Relaxed structures from a DFT study of Sr in place of Hf paired with a vacancy of O at the 180° domain wall on (010) in polar orthorhombic (Pca21) HfO2

They can include metastable forms and reference structures, such as a clean host or a free molecule. Learned potentials proposed many of the starting structures, and made any amorphous part.

The defect with the wall at one place (Hf71O143Sr), relaxed in r2SCAN+rVV10:
215
Lattice="5.0433 5.2312 0 -5.0433 5.2312 0 -0.0006 0.0002 45.3435" pbc="T T T"
O -1.311 1.576 0.021
O 1.236 3.793 0.036
O -1.29 4.106 0.006
O 3.753 4.106 0.006
O -3.827 6.323 0.007
O 1.216 6.323 0.007
O -1.311 6.807 0.021
O 1.236 9.024 0.036
Hf 0.045 2.539 1.22
Hf -2.488 5.337 1.215
Hf 2.555 5.337 1.215
Hf 0.045 7.77 1.22
O 1.766 1.895 2.246
O -0.75 5.958 2.24
O 4.293 5.958 2.24
O 1.766 7.127 2.246
O -0.813 3.374 2.841
O -3.332 4.48 2.841
O 1.712 4.48 2.841
O -0.813 8.605 2.841
Hf -2.545 2.769 3.884
Hf 2.498 2.77 3.884
Hf -0.024 5.084 3.878
Hf -0.024 10.315 3.878
O -1.27 1.413 4.871
O -3.791 6.433 4.872
O 1.252 6.433 4.872
O -1.27 6.644 4.872
O 1.258 3.825 5.248
O -1.263 4.02 5.247
O 3.781 4.02 5.247
O 1.258 9.056 5.248
Hf -0.003 2.449 6.219
Hf -2.526 5.391 6.221
Hf 2.518 5.391 6.221
Hf -0.003 7.68 6.219
O 1.815 1.913 7.216
O -0.705 5.922 7.215
O 4.338 5.922 7.215
O 1.815 7.144 7.216
O -0.696 3.303 7.917
O -3.216 4.527 7.918
O 1.827 4.527 7.918
O -0.696 8.534 7.918
Hf -2.51 2.768 8.896
Hf 2.534 2.768 8.895
Hf 0.011 5.058 8.893
Hf 0.011 10.29 8.893
O -1.25 1.393 9.886
O -3.77 6.427 9.887
O 1.273 6.427 9.887
O -1.25 6.624 9.886
O 1.28 3.802 10.261
O -1.241 4.017 10.261
O 3.802 4.017 10.261
O 1.28 9.034 10.261
Hf 0.005 2.446 11.231
Hf -2.518 5.366 11.237
Hf 2.525 5.366 11.237
Hf 0.005 7.677 11.231
O 1.726 1.832 12.302
O -0.792 5.979 12.302
O 4.251 5.979 12.303
O 1.727 7.064 12.301
O -0.703 3.327 12.882
O -3.219 4.485 12.889
O 1.823 4.485 12.888
O -0.702 8.559 12.881
Hf -2.414 2.674 13.892
Hf 0.095 5.113 13.897
Hf -2.413 7.906 13.891
Hf 0.096 10.345 13.898
O -1.245 1.423 15.109
O 1.292 3.641 15.108
O -1.224 4.122 15.122
O 3.818 4.123 15.121
O -3.77 6.341 15.139
O 1.274 6.34 15.135
O -1.244 6.654 15.108
O 1.291 8.872 15.109
Hf -0.04 2.652 16.318
Hf -2.573 5.088 16.324
Hf 2.47 5.09 16.321
Hf -0.041 7.883 16.318
O -1.775 3.275 17.34
O 0.755 4.44 17.347
O -1.774 8.507 17.341
O 0.75 9.675 17.347
O 0.816 1.801 17.946
O -1.7 5.921 17.941
O 3.346 5.921 17.942
O 0.822 7.027 17.937
Hf 0.036 0.09 18.986
Hf 0.04 5.317 18.986
Hf -2.485 7.634 18.983
Hf 2.563 7.621 18.98
O 1.293 3.753 19.979
O -1.229 3.949 19.969
O 3.809 3.966 19.97
O 1.291 8.982 19.964
O 1.289 6.369 20.34
O -1.236 6.564 20.342
O -1.239 1.333 20.365
O -3.758 6.374 20.353
Hf 0.033 2.705 21.333
Hf -2.496 4.983 21.301
Hf 2.553 5.003 21.34
Hf 0.031 7.94 21.311
O -1.793 3.236 22.321
O 0.731 4.464 22.308
O -1.793 8.464 22.3
O 0.732 9.699 22.306
O 0.709 1.847 23.043
O -1.779 5.848 22.992
O 0.759 7.079 22.983
O 3.257 5.838 23.077
Hf -4.982 5.288 24.017
Hf 0.013 5.35 23.97
Hf -2.462 7.565 23.981
Hf 2.575 7.602 24.021
O 1.328 3.767 24.936
O -1.213 3.926 24.996
O 1.29 8.962 24.962
O -1.219 9.115 24.966
O -3.695 6.305 25.333
O 1.293 6.378 25.299
O -1.188 6.592 25.339
O 3.82 6.479 25.533
Hf 2.473 4.923 26.189
Hf 0.098 2.712 26.367
Hf -2.389 5.001 26.398
Hf 0.104 7.952 26.398
O 0.808 4.48 27.308
O -3.888 4.184 27.418
O -1.53 3.177 27.504
O 3.5 3.657 27.513
O 1.065 1.909 27.845
O -1.58 6.083 27.928
O 1.089 6.91 27.916
Sr -0.104 0.164 28.925
Hf 0.029 5.413 29.062
Hf -2.521 7.735 29.143
Hf 2.385 7.932 29.171
O 1.147 3.892 29.985
O -1.352 4.173 30.077
O 3.6 4.002 30.209
O 1.192 9.083 30.229
O -1.428 1.564 30.358
O 1.179 6.515 30.422
O -1.262 6.665 30.405
O 1.287 1.429 30.549
Hf -0.083 2.839 31.414
Hf 2.432 5.149 31.449
Hf -2.61 5.176 31.462
Hf -0.121 8.081 31.497
O -1.878 3.402 32.445
O 0.631 4.604 32.397
O 3.154 3.401 32.518
O -4.416 4.625 32.465
O -1.867 6.018 33.139
O 3.171 6.017 33.114
O 0.652 7.208 33.149
O 0.608 2.014 33.165
Hf -0.075 0.248 34.134
Hf -0.062 5.461 34.119
Hf 2.464 7.761 34.117
Hf -2.604 7.747 34.153
O 1.188 3.913 35.101
O -1.326 4.083 35.103
O 3.715 4.088 35.12
O 1.196 9.134 35.102
O 1.184 1.285 35.516
O -1.341 1.471 35.498
O 1.188 6.515 35.497
O -1.329 6.686 35.502
Hf -0.069 2.849 36.464
Hf -2.586 5.125 36.461
Hf 2.453 5.135 36.462
Hf -0.063 8.078 36.457
O -1.888 3.371 37.452
O 3.152 3.369 37.452
O -4.405 4.594 37.456
O 0.634 4.596 37.453
O 0.624 1.987 38.166
O -1.894 5.979 38.165
O 3.153 5.981 38.164
O 0.63 7.215 38.161
Hf -0.066 0.222 39.138
Hf -0.068 5.455 39.138
Hf -2.589 7.739 39.135
Hf 2.455 7.739 39.137
O 1.2 3.883 40.127
O -1.32 4.073 40.126
O 3.723 4.074 40.126
O 1.2 9.112 40.128
O 1.194 1.254 40.504
O -1.329 1.469 40.504
O 1.194 6.486 40.503
O -1.328 6.701 40.503
Hf -0.045 2.817 41.478
Hf -2.568 5.13 41.473
Hf 2.476 5.13 41.472
Hf -0.046 8.049 41.479
O -1.769 3.43 42.54
O 3.274 3.43 42.54
O -4.288 4.517 42.54
O 0.755 4.517 42.539
O 0.669 1.942 43.132
O -1.848 6.007 43.124
O 3.195 6.007 43.124
O 0.67 7.173 43.131
Hf 2.404 2.563 44.14
Hf -0.13 5.362 44.134
Hf 4.913 5.362 44.134
Hf 2.404 7.794 44.14

The defect with the wall at one place (Hf71O143Sr), relaxed in r2SCAN+rVV10:
215
Lattice="5.0433 5.2312 0 -5.0433 5.2312 0 -0.0006 0.0002 45.3435" pbc="T T T"
O 1.236 3.773 0.005
O -1.286 4.09 0.005
O 3.758 4.091 0.008
O 1.236 9.004 0.005
Hf 0.025 2.534 1.187
Hf -2.497 5.329 1.188
Hf 2.543 5.33 1.185
Hf 0.024 7.764 1.187
O 1.749 1.895 2.227
O -0.766 5.96 2.217
O 4.266 5.969 2.228
O 1.751 7.13 2.222
O -0.82 3.373 2.824
O -3.342 4.483 2.822
O 1.7 4.487 2.818
O -0.822 8.605 2.823
Hf -0.04 10.317 3.849
Hf -2.553 2.768 3.853
Hf 2.482 2.774 3.854
Hf -0.037 5.088 3.854
O -1.292 6.65 4.844
O -1.279 1.421 4.877
O -3.817 6.432 4.855
O 1.236 6.441 4.853
O 1.242 3.828 5.22
O -1.273 4.026 5.233
O 3.772 4.04 5.238
O 1.248 9.062 5.223
Hf -0.014 2.461 6.202
Hf -2.554 5.389 6.187
Hf 2.5 5.413 6.209
Hf -0.017 7.701 6.19
O 1.811 1.915 7.175
O -0.742 5.939 7.166
O 1.795 7.169 7.197
O 4.273 5.969 7.298
O -0.717 3.293 7.914
O -3.226 4.52 7.919
O 1.772 4.523 7.863
O -0.703 8.557 7.897
Hf 2.537 2.781 8.841
Hf -0.05 5.096 8.823
Hf -2.52 2.785 8.905
Hf 0.012 10.3 8.932
O 1.271 6.445 9.768
O -3.788 6.505 9.817
O -1.252 6.664 9.845
O -1.237 1.372 10.242
O 1.244 3.875 10.181
O -1.265 4.031 10.194
O 3.749 4.075 10.261
O 1.25 9.059 10.266
Hf 0.08 2.611 11.22
Hf -2.495 5.393 11.237
Hf 2.325 5.354 11.161
Hf 0 7.648 11.272
O -0.612 5.788 12.111
O 1.813 7.055 12.232
O 1.626 1.748 12.277
O -0.903 8.413 12.794
O -2.986 4.427 12.854
O 1.753 4.448 12.863
O -0.685 3.041 12.978
Sr 4.978 5.208 13.759
Hf -2.614 2.772 14.017
Hf 2.448 2.772 14.025
Hf -0.082 5.033 13.97
O -1.297 6.562 14.831
O 1.174 6.428 14.878
O 1.277 1.347 15.028
O -1.41 1.475 15.059
O 1.147 3.896 15.298
O -1.332 4.013 15.287
O 3.62 3.864 15.399
O 1.22 9.048 15.352
Hf -0.059 2.446 16.313
Hf -2.608 5.394 16.29
Hf 2.467 5.391 16.293
Hf -0.082 7.683 16.273
O -0.774 5.912 17.25
O 1.747 1.907 17.347
O 4.293 5.897 17.289
O 1.733 7.129 17.294
O -0.773 3.308 18.001
O -3.272 4.535 18.008
O 1.761 4.53 18.001
O -0.732 8.513 18.025
Hf -2.594 2.774 18.966
Hf 2.469 2.783 18.989
Hf -0.064 5.062 18.959
Hf -0.053 10.282 18.979
O -1.325 1.387 19.947
O -1.321 6.611 19.95
O -3.846 6.444 19.97
O 1.195 6.446 19.955
O 1.205 3.837 20.354
O -1.311 4.004 20.351
O 3.735 4.006 20.368
O 1.212 9.058 20.359
Hf -0.06 2.443 21.3
Hf -2.576 5.39 21.305
Hf 2.462 5.397 21.303
Hf -0.058 7.671 21.305
O 1.77 1.918 22.306
O -0.754 5.923 22.307
O 4.285 5.926 22.307
O 1.767 7.148 22.306
O -0.737 3.303 23.016
O -3.258 4.539 23.019
O 1.786 4.539 23.018
O -0.733 8.531 23.02
Hf -2.559 2.777 23.982
Hf 2.485 2.776 23.981
Hf -0.036 5.062 23.982
Hf -0.038 10.295 23.981
O -1.304 1.403 24.985
O -3.826 6.439 24.984
O 1.218 6.439 24.984
O -1.304 6.633 24.984
O 1.233 3.811 25.358
O -1.289 4.03 25.358
O 3.754 4.031 25.359
O 1.233 9.043 25.359
Hf -0.05 2.462 26.325
Hf -2.572 5.381 26.323
Hf 2.472 5.381 26.323
Hf -0.05 7.693 26.324
O 1.665 1.842 27.405
O -0.857 6 27.405
O 4.186 6.001 27.405
O 1.665 7.073 27.405
O -0.754 3.343 27.983
O -3.276 4.499 27.982
O 1.767 4.498 27.981
O -0.754 8.574 27.983
Hf -2.474 2.705 28.985
Hf 2.569 2.705 28.985
Hf 0.05 5.142 28.984
Hf 0.05 10.373 28.984
O -1.319 1.47 30.234
O 1.246 3.684 30.217
O -1.277 4.169 30.215
O 3.766 4.168 30.215
O -3.839 6.383 30.228
O 1.204 6.383 30.228
O -1.319 6.701 30.234
O 1.245 8.915 30.218
Hf -0.105 2.71 31.413
Hf -2.625 5.146 31.413
Hf 2.418 5.146 31.413
Hf -0.106 7.941 31.413
O -1.831 3.348 32.449
O 3.212 3.348 32.449
O 0.69 4.514 32.448
O 0.69 9.745 32.448
O 0.744 1.872 33.049
O -1.778 5.989 33.049
O 3.265 5.989 33.049
O 0.744 7.104 33.049
Hf -0.037 0.158 34.079
Hf -0.037 5.389 34.079
Hf -2.559 7.703 34.08
Hf 2.484 7.703 34.08
O 1.216 3.826 35.082
O -1.306 4.036 35.082
O 3.738 4.036 35.082
O 1.216 9.057 35.082
O -1.319 1.415 35.457
O -3.841 6.447 35.456
O 1.202 6.447 35.456
O -1.319 6.647 35.456
Hf -0.05 2.785 36.422
Hf -2.571 5.078 36.422
Hf 2.472 5.078 36.422
Hf -0.05 8.016 36.422
O -1.863 3.324 37.428
O 3.181 3.324 37.429
O 0.659 4.539 37.428
O 0.659 9.77 37.428
O 0.647 1.93 38.129
O -1.874 5.934 38.129
O 3.169 5.934 38.129
O 0.647 7.161 38.129
Hf -0.058 0.172 39.098
Hf -0.057 5.403 39.099
Hf -2.579 7.692 39.099
Hf 2.464 7.692 39.099
O 1.211 3.833 40.103
O -1.311 4.031 40.103
O 3.732 4.031 40.103
O 1.211 9.065 40.103
O -1.326 1.428 40.475
O -3.848 6.437 40.475
O 1.195 6.437 40.474
O -1.326 6.659 40.475
Hf -0.042 2.775 41.442
Hf -2.564 5.089 41.441
Hf 2.48 5.09 41.442
Hf -0.042 8.007 41.442
O -1.755 3.397 42.523
O -4.277 4.468 42.523
O 0.767 4.468 42.523
O -1.755 8.628 42.523
O 0.668 1.895 43.101
O -1.854 5.971 43.099
O 3.19 5.97 43.1
O 0.669 7.126 43.099
Hf 2.387 2.534 44.102
Hf -0.135 5.331 44.102
Hf 4.91 5.33 44.103
Hf 2.388 7.766 44.103
O -1.327 1.559 45.334
O -3.85 6.305 45.336
O 1.193 6.306 45.332
O -1.329 6.791 45.333

The defect with the wall at one place (Hf71O143Sr), relaxed in r2SCAN+rVV10:
215
Lattice="5.0433 5.2312 0 -5.0433 5.2312 0 -0.0006 0.0002 45.3435" pbc="T T T"
O -1.299 1.563 0
O 1.235 3.78 0
O -1.284 4.097 0.022
O 3.76 4.097 0.022
O -3.825 6.313 0.01
O 1.219 6.313 0.01
O -1.299 6.795 0
O 1.235 9.011 0
Hf 0.035 2.549 1.212
Hf -2.478 5.343 1.216
Hf 2.565 5.343 1.216
Hf 0.035 7.78 1.212
O 1.765 1.922 2.237
O -0.76 5.988 2.242
O 4.283 5.988 2.242
O 1.765 7.153 2.237
O -0.826 3.401 2.835
O -3.35 4.507 2.836
O 1.693 4.507 2.836
O -0.826 8.633 2.835
Hf -2.564 2.799 3.88
Hf 2.48 2.799 3.88
Hf -0.041 5.11 3.884
Hf -0.041 10.341 3.884
O -1.292 1.446 4.873
O -3.814 6.468 4.872
O 1.229 6.468 4.872
O -1.292 6.677 4.873
O 1.235 3.86 5.248
O -1.288 4.055 5.248
O 3.755 4.055 5.249
O 1.235 9.091 5.248
Hf -0.031 2.488 6.227
Hf -2.552 5.43 6.226
Hf 2.491 5.431 6.225
Hf -0.031 7.719 6.227
O 1.791 1.96 7.215
O -0.732 5.962 7.215
O 4.312 5.961 7.215
O 1.791 7.191 7.215
O -0.736 3.346 7.928
O -3.259 4.579 7.928
O 1.785 4.579 7.928
O -0.735 8.577 7.929
Hf -2.565 2.825 8.907
Hf 2.479 2.825 8.906
Hf -0.042 5.103 8.908
Hf -0.043 10.334 8.908
O 1.216 1.267 9.877
O -1.305 1.434 9.878
O 1.216 6.497 9.88
O -1.306 6.665 9.878
O 1.221 3.881 10.281
O -1.302 4.052 10.281
O 3.742 4.051 10.282
O 1.221 9.113 10.283
Hf -0.046 2.491 11.239
Hf -2.568 5.446 11.238
Hf 2.477 5.443 11.24
Hf -0.047 7.723 11.241
O 1.781 1.972 12.226
O -0.743 5.97 12.23
O 4.305 5.967 12.227
O 1.782 7.201 12.23
O -0.741 3.356 12.943
O -3.26 4.595 12.949
O 1.786 4.59 12.946
O -0.73 8.578 12.95
Hf -2.569 2.841 13.916
Hf 2.475 2.825 13.924
Hf -0.046 5.108 13.921
Hf -0.046 10.348 13.925
O 1.211 1.268 14.901
O -1.311 1.458 14.882
O 1.211 6.505 14.905
O -1.31 6.668 14.912
O 1.213 3.877 15.279
O -1.306 4.073 15.299
O 3.736 4.061 15.286
O 1.22 9.113 15.308
Hf 2.474 5.45 16.242
Hf -0.068 2.514 16.264
Hf -2.584 5.436 16.28
Hf -0.047 7.725 16.251
O 4.277 5.988 17.221
O 1.718 1.952 17.262
O -0.808 6.023 17.318
O 1.729 7.177 17.312
O 1.745 4.579 17.894
O -0.739 8.619 17.922
O -0.791 3.388 17.958
O -3.252 4.597 17.996
Hf 2.551 2.808 18.873
Hf -0.014 5.101 18.944
Hf -0.057 10.389 18.927
Hf -2.578 2.804 18.987
O -1.263 1.477 19.886
O -3.832 6.455 20.02
O 1.24 3.753 20.111
O 1.222 6.416 20.108
O -1.294 6.714 20.051
O 3.675 4.189 20.194
O 1.119 9.016 20.294
O -1.287 4.105 20.379
Hf 0.011 2.519 21.244
Hf 2.351 5.251 21.426
Hf -2.608 5.378 21.367
Hf -0.155 7.77 21.384
O 0.759 4.266 22.41
O 1.331 1.65 22.542
O 3.623 6.703 22.477
O -1.47 8.889 22.569
O -3.058 4.05 22.744
O -1.291 6.248 22.692
O 1.111 6.799 22.756
Sr -4.987 5.242 23.867
Hf 0.076 5.322 24.033
Hf -2.43 7.69 24.083
Hf 2.483 7.718 24.07
O -1.267 4.006 24.911
O 1.246 3.774 24.961
O 3.707 3.89 25.177
O 1.304 6.373 25.291
O -1.182 6.551 25.31
O 1.299 8.876 25.25
O -1.297 1.41 25.403
O -3.648 6.54 25.444
Hf 0.023 2.711 26.363
Hf -2.538 5.022 26.388
Hf 2.548 5.056 26.408
Hf -0.052 7.964 26.463
O 0.713 4.523 27.334
O -1.76 3.314 27.397
O -4.329 4.53 27.425
O -1.798 8.551 27.486
O 0.705 1.907 28.107
O -1.777 5.934 28.05
O 3.248 5.918 28.099
O 0.762 7.104 28.087
Hf 0.001 0.149 29.098
Hf 0.015 5.362 29.057
Hf -2.527 7.648 29.108
Hf 2.551 7.671 29.073
O 1.261 3.82 30.051
O -1.255 3.999 30.057
O 3.787 3.998 30.084
O 1.269 9.041 30.06
O 1.259 6.429 30.447
O -1.257 6.595 30.446
O -1.265 1.386 30.463
O -3.787 6.429 30.472
Hf 0 2.77 31.424
Hf -2.518 5.037 31.424
Hf 2.518 5.051 31.422
Hf 0.002 7.992 31.414
O -1.827 3.287 32.41
O -4.349 4.518 32.411
O 0.689 4.525 32.408
O -1.836 8.513 32.407
O 0.682 1.911 33.13
O -1.836 5.903 33.128
O 3.207 5.902 33.13
O 0.689 7.139 33.126
Hf -0.006 0.152 34.101
Hf -0.007 5.386 34.104
Hf -2.53 7.663 34.103
Hf 2.514 7.661 34.105
O 1.253 3.826 35.074
O -1.27 3.994 35.075
O 3.774 3.993 35.074
O 1.253 9.056 35.076
O -1.274 1.378 35.479
O -3.796 6.44 35.478
O 1.248 6.441 35.479
O -1.273 6.61 35.478
Hf -0.011 2.772 36.434
Hf -2.532 5.051 36.436
Hf 2.512 5.051 36.436
Hf -0.011 8.004 36.435
O -1.836 3.299 37.429
O -4.359 4.527 37.429
O 0.684 4.527 37.428
O -1.837 8.53 37.429
O 0.671 1.916 38.141
O -1.852 5.914 38.141
O 3.191 5.913 38.142
O 0.671 7.147 38.141
Hf -0.029 0.157 39.116
Hf -0.029 5.388 39.115
Hf -2.552 7.676 39.117
Hf 2.492 7.676 39.117
O 1.233 3.821 40.109
O -1.29 4.016 40.11
O 3.753 4.016 40.11
O 1.233 9.052 40.109
O -1.296 1.41 40.484
O -3.818 6.427 40.483
O 1.226 6.427 40.484
O -1.296 6.641 40.484
Hf -0.019 2.765 41.459
Hf -2.54 5.077 41.463
Hf 2.503 5.077 41.463
Hf -0.019 7.996 41.459
O -1.743 3.377 42.527
O -4.267 4.466 42.528
O 0.776 4.466 42.528
O -1.743 8.608 42.527
O 0.691 1.885 43.111
O -1.834 5.956 43.116
O 3.21 5.956 43.116
O 0.691 7.117 43.111
Hf 2.406 2.532 44.124
Hf -0.107 5.327 44.129
Hf 4.937 5.327 44.129
Hf 2.406 7.764 44.124

The defect with the wall at one place (Hf71O143Sr), relaxed in r2SCAN+rVV10:
215
Lattice="5.0433 5.2312 0 -5.0433 5.2312 0 -0.0006 0.0002 45.3435" pbc="T T T"
O -1.34 1.554 0.009
O 1.222 3.769 0.025
O -1.299 4.086 0.024
O 3.744 4.086 0.024
O -3.861 6.301 0.008
O 1.182 6.301 0.008
O -1.34 6.785 0.009
O 1.222 9 0.025
Hf 0.011 2.529 1.206
Hf -2.511 5.326 1.205
Hf 2.532 5.326 1.205
Hf 0.011 7.76 1.205
O 1.741 1.896 2.24
O -0.781 5.958 2.24
O 4.262 5.958 2.24
O 1.741 7.127 2.24
O -0.832 3.368 2.844
O -3.353 4.486 2.844
O 1.69 4.486 2.844
O -0.832 8.599 2.844
Hf -2.574 2.771 3.872
Hf 2.47 2.771 3.872
Hf -0.052 5.083 3.872
Hf -0.052 10.314 3.872
O -1.304 1.414 4.872
O -3.825 6.439 4.872
O 1.218 6.439 4.872
O -1.304 6.646 4.872
O 1.231 3.83 5.25
O -1.291 4.023 5.25
O 3.753 4.023 5.25
O 1.231 9.061 5.25
Hf -0.035 2.455 6.213
Hf -2.557 5.398 6.213
Hf 2.486 5.399 6.213
Hf -0.035 7.686 6.213
O 1.79 1.926 7.212
O -0.732 5.927 7.211
O 4.312 5.927 7.212
O 1.79 7.157 7.211
O -0.726 3.308 7.926
O -3.247 4.546 7.927
O 1.796 4.546 7.927
O -0.725 8.539 7.927
Hf -2.554 2.788 8.892
Hf 2.49 2.788 8.891
Hf -0.033 5.065 8.891
Hf -0.032 10.296 8.892
O -1.295 1.393 9.87
O -3.817 6.459 9.873
O 1.225 6.46 9.869
O -1.296 6.624 9.87
O 1.237 3.842 10.277
O -1.284 4.009 10.277
O 3.759 4.01 10.278
O 1.238 9.074 10.278
Hf -0.029 2.449 11.219
Hf -2.549 5.403 11.221
Hf 2.49 5.404 11.218
Hf -0.029 7.679 11.22
O 1.803 1.926 12.22
O -0.713 5.921 12.212
O 4.321 5.927 12.22
O 1.806 7.161 12.216
O -0.704 3.301 12.942
O -3.224 4.546 12.941
O 1.818 4.55 12.938
O -0.706 8.533 12.941
Hf -2.532 2.784 13.9
Hf 2.503 2.79 13.902
Hf -0.016 5.063 13.902
Hf -0.019 10.293 13.896
O -1.272 1.393 14.901
O -3.81 6.452 14.879
O 1.243 6.46 14.878
O -1.285 6.622 14.869
O 1.248 3.837 15.277
O -1.267 4.006 15.291
O 3.776 4.021 15.291
O 1.253 9.073 15.28
Hf -0.01 2.45 16.236
Hf -2.547 5.393 16.219
Hf 2.505 5.414 16.242
Hf -0.011 7.69 16.222
O 1.824 1.913 17.207
O -0.727 5.931 17.198
O 1.81 7.168 17.23
O 4.289 5.961 17.326
O 1.793 4.525 17.904
O -0.682 8.549 17.934
O -0.694 3.282 17.96
O -3.201 4.522 17.96
Hf -2.505 2.782 18.942
Hf 2.553 2.781 18.875
Hf -0.035 5.092 18.86
Hf 0.03 10.295 18.963
O 1.285 6.44 19.809
O -3.774 6.503 19.859
O -1.238 6.663 19.882
O 1.259 3.871 20.215
O -1.251 4.033 20.235
O -1.224 1.373 20.283
O 3.762 4.074 20.284
O 1.261 9.051 20.298
Hf 2.342 5.346 21.195
Hf 0.094 2.611 21.261
Hf -2.489 5.39 21.275
Hf 0.01 7.65 21.313
O -0.626 5.803 22.162
O 1.625 1.734 22.332
O 1.812 7.038 22.28
O -0.906 8.446 22.816
O -2.995 4.411 22.88
O 1.735 4.432 22.882
O -0.69 3.027 23.012
Sr 5.002 5.23 23.809
Hf -0.067 5.044 24.006
Hf -2.598 2.766 24.051
Hf 2.46 2.772 24.061
O 1.197 6.415 24.932
O -1.268 6.586 24.879
O -1.392 1.494 25.136
O -3.735 6.58 25.121
O 1.147 3.876 25.316
O -1.326 4.044 25.309
O 3.625 3.898 25.416
O 1.232 9.028 25.381
Hf 2.461 5.38 26.341
Hf -0.085 7.708 26.317
Hf -0.059 2.474 26.38
Hf -2.603 5.368 26.351
O -0.899 6.008 27.381
O 1.602 7.044 27.43
O 1.575 1.784 27.543
O 4.135 6 27.457
O -0.822 3.377 27.983
O -3.308 4.472 27.994
O 1.708 4.463 27.961
O -0.769 8.572 28.002
Hf -2.513 2.689 29
Hf 2.563 2.716 29.012
Hf 0.021 5.152 28.986
Hf 0.054 10.391 29.008
O 1.226 3.696 30.224
O -1.291 4.171 30.23
O 3.756 4.185 30.234
O 1.188 6.379 30.232
O -1.331 6.701 30.241
O 1.229 8.912 30.24
O -1.339 1.484 30.256
O -3.865 6.38 30.302
Hf -0.113 2.712 31.429
Hf -2.635 5.134 31.441
Hf 2.401 5.153 31.43
Hf -0.125 7.945 31.436
O -1.842 3.344 32.471
O 3.191 3.343 32.46
O 0.677 4.512 32.465
O 0.678 9.734 32.477
O 0.721 1.876 33.081
O -1.79 5.989 33.068
O 3.25 5.982 33.071
O 0.734 7.097 33.061
Hf -0.05 0.158 34.101
Hf -0.05 5.386 34.098
Hf -2.575 7.701 34.099
Hf 2.472 7.699 34.099
O 1.203 3.825 35.102
O -1.318 4.033 35.101
O 3.724 4.032 35.099
O 1.204 9.053 35.103
O -1.333 1.412 35.478
O -3.852 6.445 35.479
O 1.189 6.444 35.473
O -1.332 6.643 35.474
Hf -0.062 2.782 36.442
Hf -2.584 5.074 36.442
Hf 2.459 5.074 36.441
Hf -0.063 8.012 36.441
O -1.874 3.321 37.449
O 3.168 3.321 37.447
O 0.647 4.536 37.448
O 0.646 9.766 37.448
O 0.634 1.927 38.149
O -1.887 5.93 38.148
O 3.156 5.93 38.149
O 0.635 7.157 38.147
Hf -0.07 0.168 39.117
Hf -0.07 5.399 39.117
Hf -2.592 7.688 39.117
Hf 2.452 7.688 39.117
O 1.198 3.829 40.122
O -1.324 4.027 40.122
O 3.719 4.027 40.122
O 1.198 9.06 40.122
O -1.339 1.424 40.494
O -3.86 6.432 40.493
O 1.183 6.432 40.493
O -1.338 6.655 40.493
Hf -0.054 2.771 41.461
Hf -2.576 5.085 41.461
Hf 2.467 5.085 41.461
Hf -0.054 8.002 41.461
O -1.766 3.393 42.543
O -4.287 4.463 42.543
O 0.756 4.463 42.543
O -1.766 8.624 42.543
O 0.657 1.889 43.118
O -1.865 5.966 43.118
O 3.178 5.966 43.118
O 0.657 7.12 43.118
Hf 2.375 2.53 44.121
Hf -0.147 5.325 44.121
Hf 4.896 5.325 44.121
Hf 2.375 7.761 44.121
